Relaxed structures: P-3m1 ZrS2(0001) on R-3m KLaO2(0001)

2 cells of ZrS2(0001) on 2 of KLaO2(0001), with [11-20] along [11-20]; the film is strained by +0.7% and +0.7% in the plane and −0.2% along its normal. The learned potential PET-MAD placed the film on the substrate, for up to three pairs of terminations. DFT then relaxed up to 6 Å on each side of the interface, with the rest of the substrate held and the rest of the film rigid, and the same atoms of each slab alone.

The interface (6 K, 6 La, 12 O, 16 S and 8 Zr atoms), relaxed in r2SCAN+rVV10:
48
Lattice="-1.8516 3.2071 0 -5.5549 -3.2071 0 0 0 56" pbc="T T F"
K -3.869 -0.097 7.57
O -1.964 -1.133 9.133
O -5.497 -1.035 9.328
La -1.847 1.075 10.272
La -3.72 -2.144 10.512
O -3.661 0.026 11.647
O -1.913 3.171 11.568
K -5.555 -1.069 13.473
K -1.852 -1.069 13.473
O -3.703 -2.138 15.358
O -1.852 1.069 15.358
La -3.703 0 16.556
La 0 0 16.556
O -5.555 -1.069 17.755
O -1.852 -1.069 17.755
K -3.703 -2.138 19.639
K -1.852 1.069 19.639
O -3.759 -0.038 21.438
O -7.346 0.029 21.541
La -3.702 2.131 22.587
La -5.568 -1.084 22.859
O -1.936 1.013 23.736
O -5.434 1.13 23.921
K -3.535 0.079 25.617
S -5.415 -1.028 28.166
S -3.56 2.183 28.159
Zr -5.422 1.106 29.63
Zr -1.707 1.113 29.628
S -7.281 0.033 31.049
S -3.569 0.038 31.046
S -5.432 -1.042 34.025
S -3.58 2.165 34.025
Zr -5.43 1.099 35.455
Zr -1.727 1.099 35.455
S -7.285 0.03 36.884
S -3.581 0.03 36.884
S -5.432 -1.042 39.867
S -3.58 2.165 39.867
Zr -5.43 1.099 41.298
Zr -1.727 1.099 41.298
S -7.285 0.03 42.727
S -3.581 0.03 42.727
S -5.436 -1.034 45.651
S -3.584 2.173 45.651
Zr -5.437 1.1 47.074
Zr -1.733 1.1 47.074
S -7.29 0.035 48.5
S -3.587 0.035 48.5

The slab of R-3m KLaO2(0001) alone (6 K, 6 La and 12 O atoms), relaxed in r2SCAN+rVV10:
24
Lattice="-1.8516 3.2071 0 -5.5549 -3.2071 0 0 0 32" pbc="T T F"
K -3.869 -0.097 7.013
O -1.964 -1.133 8.576
O -5.497 -1.035 8.77
La -1.847 1.075 9.714
La -3.72 -2.144 9.955
O -1.913 3.171 11.01
O -3.661 0.026 11.089
K -5.555 -1.069 12.916
K -1.852 -1.069 12.916
O -3.703 -2.138 14.8
O -1.852 1.069 14.8
La -3.703 0 15.999
La 0 0 15.999
O -5.555 -1.069 17.197
O -1.852 -1.069 17.197
K -3.703 -2.138 19.081
K -1.852 1.069 19.081
O -3.76 -0.035 20.916
O -7.333 0.04 21.013
La -3.692 2.142 22.029
La -5.566 -1.078 22.297
O -1.923 1.025 23.233
O -5.419 1.145 23.46
K -3.533 0.095 24.951

The strained slab of P-3m1 ZrS2(0001) alone (16 S and 8 Zr atoms), relaxed in r2SCAN+rVV10:
24
Lattice="-1.8516 3.2071 0 -5.5549 -3.2071 0 0 0 33.6" pbc="T T F"
S -5.437 -1.065 6.673
S -3.586 2.142 6.673
Zr -5.438 1.071 8.101
Zr -1.734 1.071 8.101
S -7.289 0.006 9.526
S -3.586 0.006 9.526
S -5.436 -1.058 12.452
S -3.584 2.15 12.452
Zr -5.434 1.084 13.882
Zr -1.731 1.083 13.882
S -7.288 0.014 15.311
S -3.585 0.015 15.311
S -5.436 -1.058 18.294
S -3.584 2.15 18.294
Zr -5.434 1.084 19.725
Zr -1.731 1.083 19.725
S -7.288 0.014 21.154
S -3.585 0.015 21.154
S -5.439 -1.049 24.078
S -3.588 2.158 24.078
Zr -5.44 1.084 25.501
Zr -1.737 1.084 25.501
S -7.294 0.019 26.927
S -3.59 0.019 26.927
